Relaxed structures: P6/mmm ZrB2(11-20) on I4/m Nb5Se4(110)

6 cells of ZrB2(11-20) on 5 of Nb5Se4(110), with [0001] along [1-1-1]; the film is strained by +3.2% and +0.1% in the plane and −0.3% along its normal. The learned potential PET-MAD placed the film on the substrate, for up to three pairs of terminations. DFT then relaxed up to 6 Å on each side of the interface, with the rest of the substrate held and the rest of the film rigid, and the same atoms of each slab alone.

The interface (96 B, 50 Nb, 40 Se and 48 Zr atoms), relaxed in r2SCAN+rVV10:
234
Lattice="-1.7221 7.0034 0 -15.4993 -7.0034 0 0 0 38.4" pbc="T T F"
Se -15.499 -1.493 6.703
Se -12.055 -1.493 6.703
Se -8.611 -1.493 6.703
Se -5.167 -1.493 6.703
Se -3.445 5.51 6.703
Nb -15.499 -6.509 7.133
Nb -13.777 0.494 7.133
Nb -10.332 0.494 7.133
Nb -6.888 0.494 7.133
Nb -3.444 0.494 7.133
Se -13.776 -4.557 7.399
Se -10.331 -4.557 7.399
Se -8.609 2.446 7.399
Se -5.165 2.446 7.399
Se -1.721 2.446 7.399
Nb -13.776 -2.301 8.647
Nb -10.332 -2.301 8.647
Nb -6.887 -2.301 8.647
Nb -5.165 4.702 8.647
Nb -1.721 4.702 8.647
Nb -15.498 -0.059 9.116
Nb -12.054 -0.059 9.116
Nb -8.61 -0.059 9.116
Nb -5.165 -0.059 9.116
Nb -1.721 -0.059 9.116
Nb -15.499 -4.76 9.498
Nb -12.055 -4.76 9.498
Nb -10.333 2.243 9.498
Nb -6.888 2.243 9.498
Nb -3.444 2.243 9.498
Se -15.499 -2.411 10.691
Se -12.055 -2.411 10.691
Se -8.611 -2.411 10.691
Se -6.889 4.592 10.691
Se -3.444 4.592 10.691
Nb -13.777 -0.481 11.315
Nb -10.333 -0.481 11.315
Nb -6.889 -0.481 11.315
Nb -3.444 -0.481 11.315
Nb -1.722 6.522 11.315
Se -13.777 -5.437 11.443
Se -12.055 1.567 11.443
Se -8.611 1.567 11.443
Se -5.166 1.567 11.443
Se -1.722 1.567 11.443
Se -13.777 -1.567 13.684
Se -10.333 -1.567 13.684
Se -6.889 -1.567 13.684
Se -5.166 5.437 13.684
Se -1.722 5.437 13.684
Nb -15.499 0.481 13.811
Nb -12.055 0.481 13.811
Nb -8.611 0.481 13.811
Nb -5.166 0.481 13.811
Nb -1.722 0.481 13.811
Se -3.419 2.433 14.358
Se -15.427 -4.641 14.523
Se -12.047 -4.624 14.5
Se -10.346 2.413 14.451
Se -6.93 2.406 14.487
Nb -15.588 -2.275 15.584
Nb -12.058 -2.257 15.622
Nb -8.58 -2.215 15.626
Nb -5.317 -2.21 15.592
Nb -3.323 4.737 15.553
Nb -13.809 0.017 16.036
Nb -3.408 0.037 16
Nb -15.474 -6.985 16.106
Nb -10.324 0.029 16.061
Nb -6.946 0.043 16.07
Nb -5.075 2.267 16.38
Nb -1.753 2.375 16.399
Nb -12.039 2.294 16.517
Nb -8.702 2.355 16.519
Nb -13.638 -4.715 16.653
Se -5.179 4.658 17.379
Se -13.918 -2.26 17.574
Se -10.329 -2.252 17.698
Se -1.766 4.793 17.652
Se -6.888 -2.3 17.827
Nb -12.209 -0.402 18.167
Nb -5.131 -0.296 18.171
Se -3.362 1.64 18.246
Se -6.891 1.715 18.245
Se -15.446 -5.544 18.355
Se -10.361 1.535 18.463
Se -11.863 -4.841 18.729
Nb -8.539 -0.416 18.777
Nb -14.73 -0.109 19.295
Nb -2.773 -1.16 19.511
Zr -10.959 -2.841 20.628
Zr -0.999 2.885 20.635
Zr -5.558 -1.805 20.743
B -13.286 -1.467 20.717
Zr -1.85 6.399 20.744
B -12.515 -5.126 20.841
B -15.053 -1.88 20.785
B -9.543 -0.782 20.848
B -4.141 0.269 20.815
Zr -11.811 0.627 20.776
Zr -6.451 1.706 20.793
B -14.148 -5.524 20.876
B -7.822 -0.383 20.894
B -2.387 0.652 20.885
B -10.338 2.738 20.892
B -8.698 3.1 20.933
B -5.021 4.008 20.852
B -3.308 4.354 20.853
Zr -13.751 -3.484 22.227
B -15.148 -5.651 22.294
B -11.467 -4.834 22.256
Zr -8.275 -2.323 22.307
B -15.987 -2.158 22.285
B -12.332 -1.348 22.253
B -10.526 -0.966 22.294
B -6.874 -0.212 22.345
B -5.085 0.154 22.328
B -1.438 0.963 22.322
Zr -9.129 1.153 22.328
Zr -3.687 2.311 22.283
B -11.401 2.552 22.28
B -5.939 3.686 22.333
B -2.297 4.46 22.305
Zr -2.824 -1.179 22.446
Zr -14.591 -0.029 22.35
B -7.731 3.292 22.354
B -14.219 -5.438 23.895
B -12.398 -5.045 23.878
Zr -11.016 -2.913 23.868
B -15.076 -1.967 23.895
Zr -5.561 -1.767 23.934
B -13.245 -1.567 23.881
B -9.621 -0.788 23.909
B -7.797 -0.399 23.924
B -4.174 0.385 23.92
Zr -11.857 0.582 23.897
B -2.34 0.784 23.925
Zr -6.401 1.741 23.912
B -10.486 2.722 23.904
Zr -0.964 2.912 23.863
B -8.656 3.109 23.929
B -5.026 3.865 23.928
B -3.196 4.255 23.919
Zr -1.814 6.409 23.911
B -15.116 -5.64 25.473
B -11.487 -4.86 25.464
Zr -13.732 -3.506 25.469
Zr -8.284 -2.343 25.492
B -15.975 -2.154 25.474
B -12.344 -1.372 25.466
Zr -2.822 -1.175 25.499
B -10.528 -0.982 25.472
B -6.894 -0.209 25.486
Zr -14.592 -0.005 25.475
B -5.072 0.189 25.487
B -1.437 0.972 25.482
Zr -9.142 1.161 25.496
Zr -3.683 2.325 25.487
B -11.393 2.527 25.471
B -7.757 3.294 25.491
B -5.928 3.68 25.49
B -2.294 4.457 25.481
B -14.214 -5.455 27.053
B -12.388 -5.065 27.053
Zr -11.005 -2.926 27.052
B -15.075 -1.953 27.053
Zr -5.551 -1.759 27.052
B -13.249 -1.563 27.053
B -9.621 -0.786 27.053
B -7.796 -0.396 27.053
B -4.168 0.382 27.053
Zr -11.866 0.576 27.052
B -2.342 0.771 27.053
Zr -6.413 1.743 27.052
B -10.482 2.716 27.053
Zr -0.959 2.91 27.052
B -8.657 3.106 27.053
B -5.029 3.883 27.053
B -3.203 4.273 27.053
Zr -1.82 6.412 27.052
B -15.114 -5.651 28.618
B -11.488 -4.87 28.618
Zr -13.732 -3.51 28.636
Zr -8.278 -2.343 28.636
B -15.975 -2.15 28.618
B -12.349 -1.369 28.618
Zr -2.825 -1.176 28.636
B -10.522 -0.983 28.618
B -6.896 -0.201 28.618
Zr -14.593 -0.008 28.636
B -5.068 0.185 28.618
B -1.442 0.966 28.618
Zr -9.139 1.159 28.636
Zr -3.686 2.326 28.636
B -11.383 2.519 28.618
B -7.757 3.3 28.618
B -5.929 3.686 28.618
B -2.303 4.468 28.618
B -14.201 -5.458 30.22
B -12.401 -5.065 30.219
Zr -11.005 -2.928 30.211
B -15.062 -1.956 30.22
Zr -5.552 -1.76 30.211
B -13.262 -1.563 30.219
B -9.609 -0.789 30.22
B -7.808 -0.396 30.219
B -4.155 0.378 30.22
Zr -11.866 0.574 30.211
B -2.355 0.771 30.219
Zr -6.413 1.741 30.211
B -10.47 2.712 30.22
Zr -0.959 2.909 30.211
B -8.669 3.106 30.219
B -5.016 3.88 30.22
B -3.216 4.273 30.219
Zr -1.82 6.41 30.211
B -15.191 -5.653 31.667
B -11.412 -4.869 31.669
B -16.052 -2.151 31.667
B -12.273 -1.367 31.669
B -10.599 -0.984 31.667
B -6.82 -0.2 31.669
B -5.146 0.183 31.667
B -1.366 0.968 31.669
B -11.46 2.517 31.667
B -7.681 3.302 31.669
B -6.007 3.685 31.667
B -2.228 4.469 31.669
Zr -13.732 -3.511 31.792
Zr -8.278 -2.344 31.792
Zr -2.825 -1.176 31.792
Zr -14.593 -0.009 31.792
Zr -9.139 1.158 31.792
Zr -3.686 2.325 31.792

The strained slab of P6/mmm ZrB2(11-20) alone (96 B and 48 Zr atoms), relaxed in r2SCAN+rVV10:
144
Lattice="-1.7221 7.0034 0 -15.4993 -7.0034 0 0 0 25.6" pbc="T T F"
Zr -11.016 -2.946 7.254
Zr -5.561 -1.779 7.254
Zr -11.877 0.556 7.254
Zr -6.422 1.722 7.254
Zr -0.97 2.89 7.254
Zr -1.831 6.393 7.254
B -14.136 -5.469 7.4
B -12.487 -5.092 7.399
B -14.997 -1.967 7.4
B -13.348 -1.59 7.399
B -9.544 -0.8 7.399
B -7.895 -0.423 7.399
B -4.091 0.367 7.399
B -2.441 0.744 7.399
B -10.405 2.702 7.4
B -8.756 3.079 7.4
B -4.952 3.869 7.399
B -3.303 4.246 7.399
B -15.15 -5.67 8.828
B -11.474 -4.891 8.828
Zr -13.742 -3.53 8.844
Zr -8.289 -2.362 8.844
B -16.011 -2.168 8.828
B -12.335 -1.389 8.828
Zr -2.835 -1.195 8.844
B -10.558 -1.001 8.828
B -6.881 -0.222 8.828
Zr -14.603 -0.028 8.844
B -5.104 0.166 8.828
B -1.428 0.946 8.828
Zr -9.15 1.139 8.844
Zr -3.696 2.306 8.844
B -11.419 2.5 8.828
B -7.742 3.28 8.828
B -5.965 3.668 8.828
B -2.289 4.447 8.828
B -14.228 -5.475 10.441
B -12.395 -5.085 10.441
Zr -11.015 -2.946 10.439
B -15.089 -1.974 10.441
Zr -5.562 -1.779 10.439
B -13.256 -1.584 10.441
B -9.636 -0.806 10.441
B -7.803 -0.416 10.441
B -4.183 0.361 10.441
Zr -11.877 0.556 10.439
B -2.349 0.751 10.441
Zr -6.423 1.723 10.439
B -10.497 2.695 10.441
Zr -0.97 2.89 10.439
B -8.664 3.085 10.441
B -5.044 3.862 10.441
B -3.21 4.253 10.441
Zr -1.831 6.392 10.439
B -15.127 -5.669 12.012
B -11.496 -4.892 12.012
Zr -13.742 -3.53 12.027
Zr -8.289 -2.362 12.027
B -15.988 -2.167 12.012
B -12.357 -1.39 12.012
Zr -2.835 -1.195 12.027
B -10.535 -1 12.012
B -6.904 -0.223 12.012
Zr -14.603 -0.028 12.027
B -5.082 0.167 12.012
B -1.45 0.944 12.012
Zr -9.15 1.139 12.027
Zr -3.696 2.307 12.027
B -11.396 2.502 12.012
B -7.765 3.279 12.012
B -5.943 3.669 12.012
B -2.311 4.446 12.012
B -14.225 -5.475 13.586
B -12.399 -5.085 13.586
Zr -11.016 -2.946 13.585
B -15.086 -1.973 13.586
Zr -5.562 -1.779 13.585
B -13.26 -1.584 13.586
B -9.632 -0.806 13.586
B -7.806 -0.416 13.586
B -4.179 0.361 13.586
Zr -11.877 0.556 13.585
B -2.353 0.751 13.586
Zr -6.423 1.723 13.585
B -10.493 2.696 13.586
Zr -0.97 2.89 13.585
B -8.668 3.085 13.586
B -5.04 3.863 13.586
B -3.214 4.252 13.586
Zr -1.831 6.392 13.585
B -15.125 -5.672 15.15
B -11.499 -4.891 15.151
Zr -13.743 -3.53 15.169
Zr -8.289 -2.363 15.169
B -15.986 -2.17 15.15
B -12.36 -1.389 15.151
Zr -2.836 -1.196 15.169
B -10.532 -1.003 15.15
B -6.906 -0.222 15.151
Zr -14.604 -0.029 15.169
B -5.079 0.164 15.15
B -1.453 0.946 15.151
Zr -9.15 1.139 15.169
Zr -3.697 2.306 15.169
B -11.393 2.499 15.15
B -7.767 3.28 15.151
B -5.94 3.666 15.15
B -2.314 4.447 15.151
Zr -11.016 -2.948 16.744
Zr -5.562 -1.781 16.744
Zr -11.877 0.554 16.744
Zr -6.424 1.721 16.744
Zr -0.97 2.888 16.744
Zr -1.831 6.39 16.744
B -14.212 -5.478 16.753
B -12.411 -5.085 16.752
B -15.073 -1.977 16.753
B -13.272 -1.584 16.752
B -9.62 -0.81 16.753
B -7.819 -0.416 16.752
B -4.166 0.358 16.753
B -2.365 0.751 16.752
B -10.481 2.692 16.753
B -8.68 3.085 16.752
B -5.027 3.859 16.753
B -3.227 4.253 16.752
B -15.202 -5.673 18.2
B -11.423 -4.889 18.202
B -16.063 -2.172 18.2
B -12.284 -1.387 18.202
B -10.61 -1.005 18.2
B -6.831 -0.22 18.202
B -5.156 0.163 18.2
B -1.377 0.947 18.202
B -11.471 2.497 18.2
B -7.692 3.282 18.202
B -6.017 3.664 18.2
B -2.238 4.449 18.202
Zr -13.742 -3.531 18.325
Zr -8.289 -2.364 18.325
Zr -2.835 -1.197 18.325
Zr -14.603 -0.029 18.325
Zr -9.15 1.138 18.325
Zr -3.697 2.305 18.325
